Relaxed surfaces of Sr2BeAs2 (Pmmn)

Miller indices refer to the conventional cell with roughly a = 4.0 Å, b = 8.4 Å, c = 7.1 Å. A slab's termination, or an adsorbate's site, needn't be the most stable one. Unless it was free, the lattice is the bulk crystal's, which may come from another functional.

A (011) slab (12 As, 6 Be and 12 Sr atoms), relaxed in r2SCAN+rVV10:
30
Lattice="4.1143 0 0 0 11.0821 0 0 0 29.8193" pbc="T T F"
As 1.029 9.668 7.712
Sr 3.086 7.193 7.823
Sr 1.029 1.835 8.173
Be 3.086 10.424 8.497
As 1.029 4.974 8.6
As 3.086 0.934 10.122
Be 1.029 6.483 10.19
Sr 3.086 4.09 10.746
Sr 1.029 9.792 10.941
As 3.086 7.301 11.061
As 1.029 3.776 13.247
Sr 3.086 1.269 13.321
Sr 1.029 7.02 13.568
Be 3.086 4.575 14.105
As 1.029 10.168 14.117
Be 1.029 0.589 15.715
As 3.086 6.078 15.702
Sr 3.086 9.226 16.252
Sr 1.029 3.895 16.499
As 3.086 1.388 16.572
As 1.029 8.945 18.758
Sr 3.086 6.454 18.879
Sr 1.029 1.073 19.073
Be 3.086 9.763 19.629
As 1.029 4.229 19.697
As 3.086 0.19 21.219
Be 1.029 5.822 21.323
Sr 3.086 3.328 21.646
Sr 1.029 9.053 21.996
As 3.086 6.577 22.108
